Relaxed structures: TiSi on amorphous Al2O3

The learned potential PET-MAD made the oxide and the electrode by melting and quenching. DFT then relaxed the atoms toward forces of 0.1 eV/Å.

A periodic stack of oxide and electrode (Al58O87Si39Ti38), relaxed in r2SCAN:
222
Lattice="10.5 0 0 0 10.5 0 0 0 27.0608" pbc="T T T"
O 7.625 8.438 0.173
Al 9.967 3.331 0.415
O 1.969 5.928 0.477
O 6.992 5.693 0.717
Al 0.314 6.357 0.658
O 1.266 3.207 1.071
O 4.352 1.759 1.223
O 9.155 1.92 1.25
O 4.218 4.657 1.155
O 9.918 4.929 1.348
O 6.632 3.217 1.381
O 2.461 9.586 1.371
O 6.765 0.234 1.528
Al 4.98 10.451 1.522
Al 10.012 0.359 1.575
Al 7.338 9.013 1.844
Al 7.496 1.774 1.858
Al 2.878 5.545 1.896
O 0.342 7.637 1.94
Al 4.959 3.224 1.973
O 5.56 8.643 2.006
O 0.911 1.038 2.317
Al 1.872 8.33 2.43
O 9.064 9.577 2.398
Al 7.033 5.878 2.483
O 3.146 7.157 2.683
O 7.852 7.439 2.724
Al 1.408 2.831 2.804
Al 2.438 0.33 2.916
Al 9.629 4.684 3.084
Al 4.793 7.629 3.223
Al 9.508 7.851 3.187
O 4.189 10.496 3.175
O 2.189 4.636 3.276
O 7.914 4.593 3.348
O 5.533 6.032 3.402
O 7.562 1.86 3.574
O 5.369 3.409 3.683
O 2.554 1.92 3.793
O 10.437 3.269 3.762
O 10.021 6.156 3.832
O 1.598 9.447 3.822
Al 7.154 3.394 4.463
Al 4.896 4.708 4.814
O 4.828 8.456 4.783
Al 4.833 10.241 4.826
O 9.706 0.563 4.883
O 9.893 8.25 4.937
Al 2.374 5.108 5.042
Al 7.923 0.912 5.075
Al 0.339 9.708 5.099
O 6.43 0.143 5.237
Al 10.083 2.3 5.237
O 3.833 6.101 5.357
Al 2.807 2.089 5.546
O 3.414 3.739 5.525
Al 9.987 6.519 5.557
O 8.394 2.623 5.678
O 6.365 4.436 5.754
O 3.546 0.47 5.889
O 1.052 5.72 6.02
O 1.096 2.185 6.109
Al 4.627 7.442 6.226
O 8.703 5.885 6.451
O 1.032 9.776 6.697
Al 7.153 5.405 7.041
O 6.08 6.902 7.084
O 3.665 8.453 7.248
Al 2.746 9.995 7.315
Ti 1.267 5.283 8
Si 7.924 10.166 7.994
Ti 1.036 1.892 8.124
Ti 10.27 9.467 8.288
Ti 6.952 7.714 8.743
Si 2.882 3.364 8.769
Si 10.117 3.806 8.95
Si 5.946 10.082 9.174
Ti 8.301 2.021 9.253
Si 1.26 7.511 9.263
Ti 4.044 8.27 9.276
Ti 3.784 1.085 9.469
Si 3.264 5.705 9.541
Si 9.302 7.212 9.463
Si 6.795 4.849 9.696
Si 10.322 0.738 10.064
Ti 2.034 9.899 10.13
Ti 4.572 3.294 10.667
Ti 8.4 9.635 10.717
Si 6.478 1.185 10.945
Ti 0.42 5.543 10.918
Ti 1.13 2.812 10.959
Si 8.999 3.957 11.01
Si 6.111 8.37 11.038
Ti 5.061 6.07 11.339
Si 10.311 7.907 11.521
Ti 2.359 7.458 11.585
Ti 8.078 6.472 11.699
Si 2.777 4.897 11.781
Si 2.845 1.244 11.936
Ti 6.768 3.493 11.98
Ti 8.945 1.544 12.078
Ti 4.106 9.495 12.162
Ti 0.625 10.129 12.303
Si 5.016 1.476 12.918
Ti 7.075 0.028 13.17
Si 0.663 1.822 13.453
Ti 9.505 3.913 13.518
Si 8.82 8.523 13.516
Ti 4.11 3.727 13.574
Ti 6.306 7.996 13.553
Si 5.939 5.602 13.683
Si 2.193 8.813 13.695
Si 1.493 4.588 13.821
Ti 3.456 6.542 13.994
Ti 0.371 6.923 13.972
Si 7.112 3.722 14.497
Ti 2.849 0.686 14.645
Si 5.051 9.818 14.685
Si 8.7 1.535 14.903
Ti 0.11 9.967 15.012
Ti 8.017 6.249 15.315
Ti 5.712 1.69 15.555
Ti 0.837 2.61 15.749
Si 10.271 4.945 15.665
Ti 7.492 9.655 15.678
Si 3.366 2.954 15.828
Si 2.26 8.012 15.906
Ti 5.255 4.713 16.061
Ti 2.295 5.356 16.333
Ti 5.086 7.648 16.352
Ti 8.262 3.476 16.686
Si 0.136 7.13 16.731
Ti 9.956 0.879 17.248
Si 1.826 10.35 17.165
Si 3.755 1.149 17.356
Si 7.415 7.72 17.406
Si 9.408 9.006 17.446
Si 7.489 1.099 17.493
Si 5.576 10.046 17.604
Si 0.268 3.783 17.789
Si 6.033 2.999 17.972
Si 9.18 5.545 17.973
Si 4.13 6.037 18.047
Si 3.496 8.642 18.107
Ti 3.554 3.542 18.319
Ti 6.72 5.446 18.403
O 3.712 8.661 19.821
O 2.674 3.923 20.103
Al 2.816 5.733 20.138
Al 5.376 9.362 20.307
O 6.959 5.167 20.37
Al 8.715 4.567 20.469
O 6.946 10.258 20.577
O 6.341 7.817 20.662
O 9.508 8.476 20.694
O 1.714 7.009 20.825
O 8.12 2.797 20.922
O 10.418 3.781 20.936
Al 7.87 8.772 21.024
O 0.652 1.482 21.241
Al 5.859 6.207 21.228
Al 1.64 3.129 21.3
Al 7.167 1.335 21.372
O 4.079 6.047 21.438
Al 0.022 7.334 21.46
Al 3.106 8.285 21.547
Al 9.62 2.2 21.739
O 9.476 5.857 21.654
O 4.586 9.478 21.955
O 1.914 9.459 22.132
O 5.659 1.482 22.249
O 8.641 0.763 22.316
O 2.711 1.999 22.358
Al 1.554 0.625 22.453
O 1.785 4.639 22.545
Al 10.491 4.746 22.676
O 7.714 8.666 22.802
Al 4.295 2.253 23.036
O 6.285 6.045 22.982
Al 3.266 5.492 23.091
O 10.065 3.061 23.244
O 4.586 3.983 23.229
O 2.975 7.474 23.231
O 0.233 7.572 23.319
Al 5.25 10.229 23.48
Al 8.458 10.135 23.716
Al 6.696 7.606 23.752
Al 1.551 8.722 23.772
Al 6.142 4.505 23.929
O 0.851 0.06 24.028
O 7.486 3.326 24.035
O 6.817 0.152 24.224
O 9.813 5.275 24.311
O 5.269 8.498 24.286
O 4.335 1.072 24.415
Al 9.514 7.025 24.626
Al 9.281 3.584 24.733
O 9.207 8.949 24.814
Al 7.289 1.713 24.863
O 3.41 5.754 24.859
O 8.972 1.162 24.971
Al 3.867 7.542 24.974
O 7.618 6.896 25.08
O 2.49 8.706 25.406
Al 0.164 0.831 25.518
O 5.827 4.707 25.669
O 0.293 2.77 25.877
O 3.524 3.195 26.103
Al 4.59 1.609 26.237
O 6.273 2.189 26.178
O 1.896 0.906 26.334
Al 4.159 5.055 26.323
O 8.595 3.774 26.392
O 4.851 6.965 26.446
O 10.051 7.205 26.395
Al 9.205 8.793 26.53
Al 1.958 2.646 26.616
Al 6.639 7.01 26.621
Al 2.751 9.903 26.698
O 4.45 10.344 26.822
Al 6.917 3.987 26.876
O 10.156 10.215 26.982

A periodic stack of oxide and electrode (Al58O87Si39Ti38), relaxed in r2SCAN:
222
Lattice="10.5 0 0 0 10.5 0 0 0 27.5525" pbc="T T T"
O 6.479 3.825 0.279
O 9.263 4.828 0.324
Al 3.133 6.097 0.34
Al 0.607 0.727 0.529
O 6.661 6.305 0.473
Al 6.081 2.116 0.641
O 4.304 1.656 0.737
O 3.203 4.406 0.692
Al 3.844 10.411 0.909
Al 2.979 2.802 1.05
O 2.013 10.095 0.952
O 1.295 6.342 1.072
Al 7.681 5.022 1.233
Al 1.407 8.174 1.173
Al 5.944 7.853 1.268
O 10.062 8.531 1.419
Al 10.39 5.485 1.541
O 4.337 6.936 1.638
O 5.236 9.671 1.743
O 10.464 1.396 2.032
O 6.54 1.681 2.297
O 8.987 6.338 2.307
O 6.897 7.911 2.747
O 8.348 10.014 2.696
O 2.571 2.575 2.78
O 0.485 4.37 2.766
O 2.14 8.088 2.836
Al 8.739 8.213 2.788
Al 6.573 10.424 2.836
O 7.662 4.338 2.858
Al 0.801 2.657 2.998
Al 3.535 6.896 3.246
Al 9.527 0.692 3.494
Al 6.951 2.927 3.697
O 2.952 5.297 3.732
Al 8.406 5.715 3.964
O 8.236 1.707 4.227
O 5.205 3.264 4.208
Al 3.373 3.474 4.211
Al 1.261 8.628 4.258
O 0.229 1.861 4.42
Al 1.161 5.249 4.37
O 10.436 9.824 4.423
O 6.112 9.85 4.421
O 8.867 7.587 4.457
Al 6.294 7.96 4.51
O 4.454 7.62 4.642
O 6.76 6.168 4.729
O 9.885 5.195 4.904
O 1.289 7.012 5.065
O 1.782 3.778 5.228
O 2.417 9.467 5.258
O 7.505 3.725 5.476
O 3.622 2.006 5.569
Al 8.257 2.138 6.022
Al 0.788 2.491 5.967
Al 5.246 2.668 5.993
Al 3.012 0.463 6.105
Al 3.657 8.405 6.055
O 6.511 1.451 6.155
Al 6.744 5.169 6.189
Al 8.579 7.706 6.229
O 6.999 8.473 6.186
Al 10.449 10.219 6.243
Al 6.223 10.164 6.29
O 4.427 9.927 6.546
O 1.327 0.876 6.603
O 9.806 3.143 6.693
O 5.28 4.313 6.728
Al 9.656 4.903 6.663
O 9.07 0.651 6.787
O 10.194 8.481 6.777
O 8.261 6.015 6.866
Al 1.088 7.289 6.859
O 2.699 7.738 7.368
O 0.496 5.764 7.472
Ti 5.022 4.198 8.685
Ti 8.841 0.947 8.869
Si 6.519 10.251 8.878
Si 5.049 1.733 9.056
Si 5.387 6.62 9.297
Si 2.684 3.398 9.369
Ti 1.148 5.587 9.385
Si 7.425 3.044 9.463
Ti 3.159 7.843 9.631
Si 3.972 10.369 10.042
Si 0.501 1.47 10.124
Si 8.286 9.281 10.129
Si 9.347 4.651 10.208
Si 1.639 9.927 10.2
Si 3.612 5.29 10.613
Si 0.838 7.76 10.718
Ti 5.763 8.672 10.85
Ti 6.726 5.134 10.958
Ti 6.75 0.895 11.249
Ti 1.105 3.69 11.332
Ti 4.351 2.775 11.378
Ti 8.977 7.073 11.438
Ti 9.107 2.356 11.58
Ti 10.093 10.068 11.902
Si 4.507 0.322 12.308
Ti 2.755 8.912 12.348
Si 4.543 7.101 12.352
Si 7.707 9.281 12.443
Ti 1.946 1.104 12.454
Si 8.836 4.73 12.583
Ti 2.127 6.072 12.647
Si 6.78 3.127 12.661
Si 0.23 7.791 13.081
Ti 4.834 4.755 13.221
Ti 6.921 6.768 13.213
Si 2.724 3.377 13.438
Ti 5.69 9.279 13.881
Ti 8.038 1.194 14.03
Ti 0.244 3.675 14.013
Si 0.018 0.74 14.196
Ti 4.966 2.063 14.198
Ti 8.927 8.974 14.638
Si 3.484 10.485 14.567
Ti 9.275 6.126 14.678
Ti 1.407 9.097 14.803
Si 8.144 3.756 14.887
Ti 4.128 7.011 14.92
Si 1.479 6.181 15.135
Si 6.906 7.581 15.605
Ti 1.894 1.853 15.656
Si 6.492 0.286 15.76
Ti 3.361 4.422 15.758
Si 9.851 2.339 15.984
Ti 6.375 5.124 16.116
Si 10.383 7.689 16.477
Ti 4.874 8.826 16.824
Ti 10.314 10.327 16.795
Ti 4.366 1.442 16.949
Ti 0.318 4.713 16.923
Si 2.584 9.971 16.881
Ti 7.433 2.341 17.012
Si 8.669 6.114 17.328
Ti 2.244 7.449 17.312
Si 8.282 8.88 17.273
Si 4.471 6.24 17.509
Si 2.323 3.22 17.881
Si 5.206 3.608 17.873
Si 6.317 10.414 18.17
Ti 6.731 7.276 18.381
Si 1.846 0.935 18.518
Ti 10.29 2.497 18.547
Si 7.406 4.472 18.595
Si 8.556 0.547 18.687
Si 2.259 5.404 18.796
Ti 4.005 10.089 19.045
Si 3.802 2.184 19.509
Ti 6.41 2.082 19.585
Al 10.305 0.734 20.471
O 6.779 7.443 20.46
O 3.774 8.713 20.489
O 0.125 2.538 20.565
O 2.203 5.339 20.589
Al 6.41 4.899 20.904
O 0.7 9.678 20.898
Al 5.135 7.714 21.156
O 6.353 3.155 21.251
O 4.861 5.837 21.292
Al 0.837 6.354 21.316
O 9.823 7.34 21.33
Al 2.298 9.154 21.365
Al 8.07 7.146 21.671
O 9.444 0.429 21.988
Al 3.505 4.705 21.954
Al 0.573 3.278 22.101
O 1.942 7.547 22.095
Al 9.837 9.17 22.091
O 7.476 5.575 22.343
O 2.34 3.276 22.427
O 6.975 0.83 22.465
O 0.374 5.085 22.506
O 5.485 8.857 22.486
O 8.199 8.581 22.709
Al 5.954 2.277 22.8
O 2.71 10.059 22.853
O 4.69 3.691 23.145
Al 8.603 1.575 23.179
O 10.005 2.662 23.297
Al 7.075 9.799 23.351
O 4.571 1.182 23.487
O 3.319 5.677 23.554
O 0.182 9.296 23.649
Al 4.445 9.818 23.569
Al 3.33 2.439 23.678
O 7.37 2.938 23.724
Al 2.524 7.186 23.717
Al 7.51 4.658 23.935
Al 1.459 10.461 24.064
Al 0.183 5.282 24.248
O 3.568 8.361 24.53
O 8.372 0.369 24.571
O 1.876 1.576 24.56
O 0.99 6.855 24.59
Al 4.351 4.802 24.738
O 8.993 5.12 24.838
O 5.939 9.714 24.751
O 6.167 5 25.098
Al 0.208 8.367 25.149
O 3.392 3.379 25.279
O 0.733 4.245 25.623
O 1.509 9.574 25.655
Al 1.803 2.845 25.833
Al 3.052 8.856 26.128
Al 8.479 1.056 26.174
O 9.503 7.97 26.242
Al 9.546 4.158 26.274
O 9.175 2.55 26.393
O 4.235 5.807 26.391
Al 6.089 9.932 26.467
O 4.331 9.83 26.838
O 6.794 1.015 26.945
Al 5.845 5.242 26.857
O 9.625 0.084 27.232
O 2.585 7.774 27.358
O 1.64 2.13 27.482
O 7.107 8.876 27.544
Al 8.97 8.931 27.539

A periodic stack of oxide and electrode (Al58O87Si39Ti38), relaxed in r2SCAN:
222
Lattice="10.5 0 0 0 10.5 0 0 0 27.2659" pbc="T T T"
O 4.609 2.248 0.064
O 3.938 5.175 0.152
O 10.18 7.183 0.17
O 5.915 10.205 0.2
O 6.746 3.996 0.278
Al 5.775 8.52 0.381
O 0.534 1.359 0.532
Al 0.617 3.169 0.597
Al 5.086 3.89 0.574
O 7.501 7.984 0.736
Al 5.667 1.123 1.085
Al 2.382 5.072 1.052
O 9.596 3.554 1.222
O 0.479 9.312 1.258
Al 7.918 3.38 1.388
O 4.416 8.145 1.366
O 2.171 3.387 1.558
O 7.322 1.628 1.728
Al 0.769 0.366 2.012
O 1.593 6.336 1.966
Al 0.28 7.632 1.966
O 4.787 3.892 2.34
Al 7.627 7.615 2.49
O 4.674 1.237 2.571
Al 3.306 2.57 2.671
O 9.178 6.788 2.727
O 2.267 0.83 2.786
O 6.121 6.697 2.782
Al 8.072 0.528 2.925
O 7.674 4.397 2.861
Al 4.52 7.57 2.973
O 9.857 0.583 3.051
Al 5.993 4.929 3.19
O 7.53 9.291 3.19
Al 3.716 0.111 3.554
Al 9.16 5.16 3.635
O 3.533 6.33 3.731
O 0.871 7.897 3.778
O 0.401 4.859 3.901
Al 1.691 6.246 3.851
O 4.317 9.016 4.041
O 2.816 3.26 4.253
O 7.944 1.155 4.571
Al 9.899 0.735 4.87
O 5.671 5.086 4.886
Al 7.61 9.009 5.038
O 3.704 0.877 5.129
O 10.307 2.434 5.184
Al 1.199 3.712 5.18
O 7.486 7.316 5.196
O 8.475 4.749 5.302
Al 0.304 8.686 5.314
O 9.239 9.563 5.329
Al 4.006 5.763 5.499
O 0.981 10.393 5.473
Al 3.826 2.64 5.629
O 2.12 5.59 5.553
Al 7.049 5.768 5.843
O 6.284 9.951 5.843
Al 4.694 8.914 5.889
Al 6.867 1.25 5.959
O 5.601 2.463 6.036
O 4.719 7.21 6.191
Al 2.401 0.505 6.34
Al 9.237 3.421 6.265
O 0.344 7.447 6.455
O 2.307 2.318 6.612
O 3.977 4.248 6.614
O 0.254 4.304 6.699
O 3.252 9.479 6.796
O 8.118 2.156 7.042
Al 0.974 5.941 6.968
Al 5.503 3.721 7.419
O 6.729 5.01 7.425
Ti 2.719 3.426 8.364
Ti 2.959 9.036 8.694
Si 9.4 6.4 8.929
Ti 7.715 1.501 8.987
Si 2.199 6.408 9.073
Si 5.064 1.93 9.212
Si 5.752 9.568 9.202
Si 2.805 0.971 9.322
Ti 6.985 5.509 9.435
Ti 8.069 8.449 9.437
Ti 4.701 7.147 9.679
Si 4.604 4.441 9.822
Si 1.022 2.296 9.941
Si 9.677 10.264 9.893
Si 8.498 3.769 10.348
Ti 0.378 4.714 10.266
Ti 0.418 7.856 10.431
Si 7.355 0.117 11.138
Si 2.919 8.233 11.144
Ti 3.439 2.655 11.236
Ti 6.387 2.819 11.229
Si 8.814 6.556 11.237
Ti 4.367 10.308 11.289
Ti 1.411 10.432 11.268
Ti 9.575 1.834 11.449
Ti 2.774 5.66 11.41
Ti 6.531 7.945 11.424
Si 5.479 5.501 11.722
Ti 9.002 9.025 12.293
Si 1.655 3.777 12.682
Ti 7.76 4.794 12.892
Si 4.958 1.629 13.041
Ti 10.472 5.746 13.149
Ti 4.458 7.391 13.218
Ti 1.641 8.46 13.289
Si 6.107 9.709 13.402
Si 10.354 0.218 13.643
Ti 2.196 1.398 13.591
Ti 7.807 1.419 13.572
Si 10.102 2.98 13.726
Ti 4.243 4.173 13.677
Si 2.314 5.951 13.903
Si 7.032 7.476 13.865
Si 3.724 9.847 14.059
Si 10.012 8.116 14.601
Si 6.424 3.293 14.759
Si 8.735 6.136 14.928
Ti 8.113 9.668 15.146
Ti 1.637 3.841 15.349
Ti 5.364 0.862 15.441
Si 2.938 7.98 15.423
Ti 6.296 5.704 15.679
Ti 5.48 8.431 15.677
Ti 8.807 3.859 15.774
Ti 10.404 1.541 15.93
Si 3.591 5.608 15.945
Si 2.648 1.28 16.023
Ti 0.752 6.325 16.031
Si 7.803 1.434 16.123
Ti 1.014 9.465 16.462
Ti 4.32 3.282 16.67
Si 3.761 9.867 16.938
Ti 8.794 7.647 17.056
Si 0.138 3.953 17.418
Si 9.041 10.266 17.505
Si 6.934 4.128 17.708
Si 6.17 1.855 17.753
Si 2.069 2.618 17.838
Si 6.377 7.259 17.836
Ti 3.665 7.543 17.891
Ti 6.411 9.875 17.96
Si 4.908 5.285 18.187
Ti 2.275 5.068 18.256
Si 0.49 0.846 18.354
Ti 8.732 2.263 18.38
Si 1.052 7.618 18.384
Si 9.902 5.895 18.63
O 3.835 7.845 19.968
O 5.605 10.21 20.039
O 8.743 2.894 20.24
Al 7.285 3.913 20.168
O 1.131 7.82 20.237
O 2.091 5.096 20.345
Al 2.614 6.75 20.561
Al 4.304 9.299 20.781
O 6.055 2.733 20.866
O 2.692 10.198 20.943
Al 6.362 0.953 21.035
O 0.78 2.386 21.014
Al 8.934 6.503 21.038
Al 1.143 9.313 21.12
O 3.181 2.63 21.221
Al 9.613 1.769 21.344
O 7.591 5.306 21.323
O 8.504 8.152 21.26
O 10.369 10.496 21.263
O 8.041 0.691 21.405
Al 1.764 3.771 21.384
Al 2.101 1.262 21.493
Al 4.643 3.368 21.73
O 4.842 5.079 21.771
Al 8.85 9.693 21.859
O 2.594 6.798 22.401
O 4.683 8.743 22.42
O 5.621 0.764 22.645
Al 6.355 5.205 22.623
O 9.912 6.257 22.601
O 0.94 8.775 22.816
O 9.721 2.413 23.056
Al 0.968 7.054 23.104
O 1.625 0.918 23.179
O 1.679 3.868 23.193
Al 4.115 7.209 23.331
O 6.869 3.644 23.412
O 4.448 3.129 23.524
O 5.955 6.644 23.59
O 9.17 9.915 23.609
Al 5.022 9.903 23.818
Al 0.456 10.164 23.923
Al 5.82 2.024 23.953
Al 0.892 2.332 24.055
Al 8.408 3.019 24.076
Al 3.119 4.012 24.268
Al 9.423 5.946 24.355
O 3.669 5.698 24.642
O 3.811 8.583 24.642
O 6.634 9.318 24.555
O 7.478 1.582 24.717
O 0.568 6.509 24.758
O 4.734 0.867 24.891
O 9.142 4.359 24.867
Al 6.661 7.578 24.873
Al 8.06 10.404 24.906
O 0.092 1.138 25.155
O 2.458 2.718 25.343
O 8.345 7.163 25.258
O 0.915 9.27 25.432
Al 2.597 8.996 25.898
Al 3.554 1.441 26.067
Al 4.009 6.471 26.211
O 5.562 7.341 26.261
O 8.976 9.809 26.367
Al 0.928 6.443 26.462
Al 0.235 0.041 26.591
O 2.488 7.322 26.589
O 2.755 0.034 26.664
Al 8.819 8.075 26.808
O 1.181 4.78 27.016

A periodic stack of oxide and electrode (Al58O87Si39Ti38), relaxed in r2SCAN:
222
Lattice="10.5 0 0 0 10.5 0 0 0 27.6705" pbc="T T T"
Al 3.551 1.571 0.192
O 4.463 3.102 0.169
O 4.86 0.27 0.487
Al 9.122 5.657 0.496
Al 1.915 5.806 0.46
O 5.49 7.849 0.469
Al 4.219 9.13 0.654
Al 9.522 9.985 0.722
Al 6.056 3.57 0.775
O 8.533 3.953 0.751
Al 6.551 0.371 0.923
O 9.699 1.2 1.003
O 6.96 2.071 1.024
O 0.253 5.425 1.048
O 8 6.772 1.031
O 2.221 7.386 1.249
O 0.846 9.654 1.263
Al 1.041 1.17 1.557
O 5.632 5.12 1.706
Al 6.452 6.835 1.697
Al 8.73 2.463 1.808
O 2.897 1.645 2
O 2.419 4.841 2.089
O 9.059 9.277 2.23
O 3.765 9.242 2.369
O 0.244 2.808 2.508
O 6.47 10.066 2.519
Al 0.672 4.549 2.578
Al 4.072 5.056 2.683
Al 2.796 7.833 2.836
Al 0.124 9.293 3.174
O 0.763 0.445 3.277
O 4.128 6.71 3.28
O 6.755 7.59 3.329
O 7.979 2.365 3.369
Al 3.55 2.258 3.518
Al 7.787 9.205 3.466
Al 4.942 9.963 3.51
O 4.937 1.196 3.908
O 4.421 3.814 3.883
O 10.164 4.94 3.904
O 1.4 8.158 3.869
Al 0.551 1.946 4.103
Al 6.709 1.684 4.328
O 2.129 2.694 4.538
Al 5.398 7.27 4.468
O 9.293 8.83 4.486
O 7.472 0.115 4.847
O 4.853 8.856 4.832
O 2.151 5.791 5.146
O 10.208 1.352 5.471
O 5.711 5.854 5.475
Al 1.362 7.274 5.49
Al 9.798 5.005 5.595
O 6.326 2.798 5.664
Al 2.094 4.147 5.692
Al 5.108 4.126 5.66
O 10.224 6.715 5.948
Al 8.789 0.425 5.986
Al 9.081 8.015 6.003
O 0.438 3.771 6.291
O 8.228 4.758 6.433
O 3.593 4.076 6.584
O 7.572 7.529 6.676
O 1.673 8.505 6.769
Al 6.858 5.939 6.948
O 9.324 9.496 6.976
O 8.506 1.854 7.062
Al 10.37 2.183 7.128
Al 7.392 3.249 7.112
O 5.947 4.415 7.516
O 0.761 0.642 7.715
Al 0.451 9.364 7.882
Ti 3.196 8.228 8.146
Ti 3.904 5.34 8.195
Ti 7.852 8.351 8.644
Si 1.82 6.388 9.224
Si 5.736 6.908 9.316
Si 9.968 7.186 9.331
Si 5.292 9.281 9.267
Si 0.179 3.158 9.363
Ti 1.483 1.005 9.481
Ti 5.711 4.167 9.661
Si 3.882 2.219 9.834
Si 8.227 3.538 9.825
Si 8.207 0.152 9.866
Si 1.711 8.794 10.217
Ti 2.302 4.256 10.519
Ti 6.441 1.711 10.665
Ti 7.969 6.248 10.804
Ti 3.707 7.33 10.93
Ti 9.709 9.09 11.038
Si 10.002 4.587 11.086
Ti 3.754 10.321 11.06
Ti 6.571 8.781 11.386
Ti 9.958 1.972 11.643
Ti 0.618 6.675 11.63
Si 2.307 1.999 11.745
Si 4.74 5.204 11.773
Si 1.184 10.496 11.854
Si 7.008 4.054 11.976
Si 8.01 0.318 12.191
Ti 4.594 2.776 12.439
Si 5.569 0.383 12.709
Ti 1.176 3.947 12.954
Si 8.749 7.584 12.981
Si 4.505 8.552 13.106
Ti 1.886 8.432 13.22
Ti 9.023 4.849 13.604
Ti 3.243 5.823 13.725
Ti 6.313 6.526 13.684
Ti 2.944 0.409 13.783
Ti 9.998 10.276 13.793
Ti 7.262 2.286 13.861
Si 0.655 6.25 14.127
Ti 7.122 9.398 14.19
Si 9.945 2.422 14.272
Si 3.005 2.895 14.415
Si 5.197 4.11 14.569
Si 5.248 0.547 15.065
Si 7.292 4.763 15.537
Si 8.343 0.773 15.642
Ti 1.131 4.027 15.644
Ti 9.418 8.289 15.633
Si 1.528 9.495 15.589
Ti 4.184 8.644 15.748
Si 6.728 7.683 15.959
Ti 1.959 6.904 16.138
Si 10.037 5.799 16.281
Ti 3.18 1.147 16.492
Ti 6.116 2.418 16.523
Ti 9.053 3.263 16.54
Si 3.587 3.741 16.602
Ti 5.079 5.768 16.626
Ti 0.249 0.853 16.88
Ti 6.47 9.995 17.146
Si 1.53 2.873 17.803
Ti 8.091 6.429 17.787
Si 6.982 4.229 17.942
Si 9.082 9.446 17.893
Si 8.342 1.266 18.077
Si 3.467 7.333 18.075
Si 5.848 7.74 18.191
Ti 1.434 9.047 18.194
Si 3.9 9.794 18.334
Ti 2.432 5.082 18.616
Si 2.206 0.912 18.931
Ti 4.14 2.826 18.878
Si 6.243 1.323 19.096
O 9.121 6.213 19.524
Al 9.372 7.949 19.804
Si 5.667 9.616 19.807
O 3.932 4.442 20.001
Al 9.862 4.703 20.119
O 1.083 5.339 20.112
O 0.565 8.414 20.079
O 10.452 2.999 20.538
Al 1.605 2.527 21.039
O 6.35 6.231 21.199
O 8.349 8.275 21.217
O 8.526 4.172 21.348
Al 4.853 5.268 21.252
O 8.438 0.887 21.461
Al 9.123 2.438 21.566
Al 1.924 5.607 21.632
Al 1.021 8.668 21.726
O 3.544 6.288 21.915
O 1.538 1.123 22.029
O 2.664 9.173 22.08
Al 8.6 9.819 22.073
O 1.93 3.94 22.242
Al 7.277 5.059 22.176
Al 6.906 7.676 22.219
O 5.766 4.111 22.435
O 1.076 6.964 22.458
Al 3.034 0.499 22.6
O 10.282 9.513 22.692
Al 3.568 7.837 22.886
O 3.731 2.177 22.974
O 5.303 7.965 23.01
O 7.285 9.349 23.179
O 9.434 2.428 23.319
O 7.714 6.325 23.36
Al 5.272 2.786 23.609
O 4.147 10.267 23.769
Al 2.705 3.63 23.884
Al 5.696 9.456 23.911
O 6.633 1.832 24.14
O 10.046 5.184 24.21
Al 0.8 6.453 24.171
O 2.252 5.42 24.396
Al 8.305 1.576 24.451
Al 10.228 3.469 24.503
Al 10.466 9.514 24.457
O 10.092 7.726 24.642
O 2.965 7.943 24.589
O 4.291 3.712 24.817
O 1.353 2.81 24.858
Al 8.717 6.507 24.867
O 1.434 10.314 25.025
O 8.959 10.445 24.969
Al 3.442 9.73 25.422
O 5.301 9.133 25.63
O 8.96 2.788 25.662
Al 3.01 6.456 25.696
Al 1.788 1.371 25.844
O 7.572 7.736 25.764
O 4.852 6.265 25.875
O 3.492 1.01 26.045
Al 8.424 9.214 26.214
Al 5.864 7.61 26.34
Al 4.606 4.417 26.418
O 8.834 5.491 26.391
O 1.443 6.926 26.616
Al 8.111 3.907 26.668
O 6.403 4.156 26.772
O 3.056 5.109 27.002
O 10.045 9.002 26.96
O 2.962 9.102 27.088
O 1.652 1.61 27.576
Al 1.336 8.471 27.608
O 7.771 10.065 27.596
